Relaxed structures: Pmmn RuB2(110) on Fm-3m TiN(100)

3 cells of RuB2(110) on 8 of TiN(100), with [001] along [001]; the film is strained by +4.8% and +3.5% in the plane and −2.2% along its normal. The learned potential PET-MAD placed the film on the substrate, for up to three pairs of terminations. DFT then relaxed up to 6 Å on each side of the interface, with the rest of the substrate held and the rest of the film rigid, and the same atoms of each slab alone.

The interface (60 B, 48 N, 30 Ru and 48 Ti atoms), relaxed in r2SCAN+rVV10:
186
Lattice="2.9929 2.9929 0 -11.9716 11.9716 0 0 0 35.84" pbc="T T F"
N 0.001 0 6.517
N -2.991 2.992 6.517
N 0.001 2.993 6.517
N -5.984 5.985 6.517
N -2.991 5.985 6.517
N -8.977 8.978 6.517
N -5.984 8.978 6.517
N -8.977 11.971 6.517
Ti -1.496 4.487 6.7
Ti 1.497 4.487 6.7
Ti -4.489 7.48 6.7
Ti -1.496 7.48 6.7
Ti -7.482 10.473 6.7
Ti -4.489 10.473 6.7
Ti -10.475 13.466 6.7
Ti -7.482 13.466 6.7
N 1.496 1.495 8.681
Ti -0.002 2.991 8.701
Ti 2.991 2.991 8.701
N -1.497 4.488 8.681
N 1.496 4.488 8.681
Ti -2.995 5.984 8.701
Ti -0.002 5.984 8.701
N -4.49 7.481 8.681
N -1.497 7.481 8.681
Ti -5.988 8.977 8.701
Ti -2.995 8.977 8.701
N -7.482 10.473 8.681
N -4.49 10.473 8.681
Ti -8.981 11.97 8.701
Ti -5.988 11.97 8.701
N -7.482 13.466 8.681
Ti 1.494 1.496 10.781
N 0 2.992 10.81
N 2.992 2.992 10.81
Ti -1.499 4.489 10.781
Ti 1.494 4.489 10.781
N -2.993 5.984 10.81
N 0 5.985 10.81
Ti -4.492 7.482 10.781
Ti -1.499 7.482 10.781
N -5.986 8.977 10.81
N -2.993 8.977 10.81
Ti -7.485 10.475 10.781
Ti -4.492 10.475 10.781
N -8.979 11.97 10.81
N -5.986 11.97 10.81
Ti -7.485 13.468 10.781
N 1.483 1.499 12.885
Ti -2.987 2.999 12.942
Ti -0.002 2.995 12.905
Ti 2.978 2.992 12.921
N -4.485 4.499 12.901
N -1.492 4.494 12.924
N 1.491 4.495 12.897
Ti -5.987 5.998 12.921
N -4.494 7.494 12.885
Ti -5.99 8.979 12.905
N -7.489 10.468 12.924
N -4.497 10.479 12.897
Ti -5.995 11.964 12.942
N -7.494 13.461 12.901
Ti -2.988 5.993 12.952
Ti -8.988 11.964 12.952
Ti 1.451 1.52 15.007
Ti -4.472 4.508 15.032
Ti -4.515 7.526 15.007
Ti -7.503 13.448 15.032
Ti -1.505 1.515 15.054
N -2.977 3.016 15.103
N -0.008 3.006 15.07
N 2.971 2.986 15.056
Ti -1.453 4.485 15.055
N -5.981 6.005 15.056
N -2.98 6.006 15.051
N -6.001 8.985 15.069
Ti -7.481 10.43 15.054
Ti -4.51 10.481 15.055
N -9.002 11.956 15.051
N -6.011 11.954 15.103
N 1.493 4.482 17.017
N -7.476 7.483 17.017
N -4.447 7.511 17.04
N -10.507 13.424 17.04
N -4.484 4.531 17.085
Ti -3.008 6.098 17.091
Ti -9.093 11.985 17.091
N -7.526 13.46 17.086
Ti 2.962 3.002 17.199
Ti -5.998 6.015 17.2
Ti -2.958 3.028 17.257
N -1.448 4.544 17.314
N -7.539 10.425 17.314
Ti -6.023 11.935 17.258
Ti 0.04 2.955 17.474
Ti -5.949 8.937 17.475
B -1.211 4.641 18.896
B -7.634 10.189 18.896
B 0.145 1.87 19.409
B -4.861 8.835 19.407
B -3.889 5.96 19.48
B -8.953 12.868 19.479
Ru -1.875 6.725 19.708
Ru -9.715 10.853 19.708
Ru -1.903 2.648 19.784
Ru 2.178 2.847 19.846
Ru -5.837 6.799 19.846
Ru -5.643 10.886 19.783
B 0.066 3.616 19.969
B -2.715 4.733 20.018
B -6.606 8.914 19.969
B -7.724 11.696 20.018
B -3.817 7.656 20.136
B -10.647 12.797 20.134
B -0.93 3.108 21.606
B -2.101 5.893 21.605
B -6.1 9.911 21.605
B -8.884 11.08 21.606
B 1.872 1.915 21.7
B -4.907 7.108 21.701
Ru -2.979 3.923 22.108
Ru 1.032 3.975 22.117
Ru -6.965 7.948 22.114
Ru -2.906 7.967 22.131
Ru -10.957 11.885 22.128
Ru -6.916 11.961 22.111
B 0.179 1.979 22.543
B -0.981 4.791 22.515
B -3.766 5.957 22.548
B -4.971 8.802 22.542
B -7.782 9.961 22.517
B -8.948 12.746 22.546
B 0.764 3.062 24.036
B -2.061 4.231 24.033
B -3.227 7.053 24.036
B -6.052 8.221 24.033
B -7.218 11.043 24.036
B -10.043 12.211 24.033
Ru -0.105 1.053 24.475
Ru -4.095 5.043 24.475
Ru -0.064 5.095 24.48
Ru -8.086 9.034 24.475
Ru -4.054 9.086 24.48
Ru -8.045 13.076 24.48
B 1.891 1.917 24.922
B -0.93 3.091 24.923
B -2.099 5.907 24.922
B -4.92 7.081 24.923
B -6.09 9.898 24.922
B -8.911 11.072 24.923
B 0.821 1.35 26.407
B -0.358 4.162 26.407
B -3.17 5.341 26.407
B -4.348 8.153 26.407
B -7.16 9.331 26.407
B -8.339 12.143 26.407
Ru -1.213 2.165 26.822
Ru -5.203 6.155 26.822
Ru -1.175 6.195 26.826
Ru -9.194 10.146 26.822
Ru -5.166 10.186 26.826
Ru -9.156 14.176 26.826
B 0.787 3.045 27.282
B -2.053 4.195 27.285
B -3.204 7.035 27.282
B -6.044 8.186 27.285
B -7.194 11.026 27.282
B -10.034 12.176 27.285
B -0.354 2.458 29.019
B -1.472 5.332 29.013
B -4.344 6.448 29.019
B -5.462 9.323 29.013
B -8.335 10.439 29.019
B -9.453 13.313 29.013
Ru -2.372 3.301 29.159
Ru 1.677 3.359 29.161
Ru -6.363 7.292 29.159
Ru -2.314 7.35 29.161
Ru -10.353 11.282 29.159
Ru -6.304 11.34 29.161
B 0.821 1.279 29.444
B -0.292 4.154 29.445
B -3.17 5.269 29.444
B -4.283 8.144 29.445
B -7.16 9.26 29.444
B -8.274 12.135 29.445

The strained slab of Pmmn RuB2(110) alone (60 B and 30 Ru atoms), relaxed in r2SCAN+rVV10:
90
Lattice="2.9929 2.9929 0 -11.9716 11.9716 0 0 0 23.04" pbc="T T F"
B 0.061 2.064 6.511
B -1.069 4.925 6.51
B -3.93 6.054 6.511
B -5.059 8.915 6.51
B -7.92 10.045 6.511
B -9.05 12.906 6.51
Ru -1.908 2.873 6.829
Ru 2.106 2.914 6.826
Ru -5.898 6.864 6.829
Ru -1.885 6.904 6.826
Ru -9.889 10.854 6.829
Ru -5.876 10.895 6.826
B 0.104 3.765 6.988
B -2.764 4.885 6.983
B -3.887 7.756 6.988
B -6.754 8.875 6.982
B -7.877 11.746 6.988
B -10.745 12.866 6.983
B 1.797 2.043 8.695
B -1.043 3.193 8.698
B -2.194 6.033 8.695
B -5.033 7.183 8.698
B -6.184 10.024 8.695
B -9.024 11.174 8.698
Ru -3.081 4.037 9.162
Ru 0.952 4.082 9.168
Ru -7.071 8.028 9.162
Ru -3.039 8.072 9.168
Ru -11.062 12.018 9.162
Ru -7.029 12.063 9.168
B 0.102 2.08 9.578
B -1.082 4.889 9.576
B -3.889 6.071 9.578
B -5.072 8.88 9.576
B -7.88 10.061 9.578
B -9.063 12.871 9.576
B 0.662 3.163 11.078
B -2.163 4.331 11.075
B -3.328 7.153 11.078
B -6.153 8.322 11.075
B -7.319 11.144 11.078
B -10.144 12.312 11.075
Ru -0.206 1.153 11.518
Ru -4.197 5.144 11.518
Ru -0.165 5.196 11.523
Ru -8.187 9.134 11.518
Ru -4.155 9.186 11.523
Ru -8.146 13.177 11.523
B 1.79 2.018 11.964
B -1.031 3.191 11.965
B -2.2 6.008 11.964
B -5.022 7.182 11.965
B -6.191 9.999 11.964
B -9.012 11.172 11.965
B 0.72 1.451 13.449
B -0.459 4.263 13.449
B -3.271 5.442 13.449
B -4.45 8.254 13.449
B -7.261 9.432 13.449
B -8.44 12.244 13.449
Ru -1.314 2.266 13.864
Ru -5.305 6.256 13.864
Ru -1.277 6.296 13.868
Ru -9.295 10.247 13.864
Ru -5.267 10.286 13.868
Ru -9.258 14.277 13.868
B 0.686 3.146 14.324
B -2.155 4.296 14.327
B -3.305 7.136 14.324
B -6.145 8.286 14.327
B -7.295 11.127 14.324
B -10.136 12.277 14.327
B -0.455 2.558 16.061
B -1.573 5.433 16.055
B -4.445 6.549 16.061
B -5.563 9.424 16.055
B -8.436 10.539 16.061
B -9.554 13.414 16.055
Ru -2.474 3.402 16.201
Ru 1.575 3.46 16.203
Ru -6.464 7.392 16.201
Ru -2.415 7.45 16.203
Ru -10.455 11.383 16.201
Ru -6.406 11.441 16.203
B 0.719 1.379 16.486
B -0.394 4.254 16.487
B -3.271 5.37 16.486
B -4.384 8.245 16.487
B -7.262 9.361 16.486
B -8.375 12.235 16.487
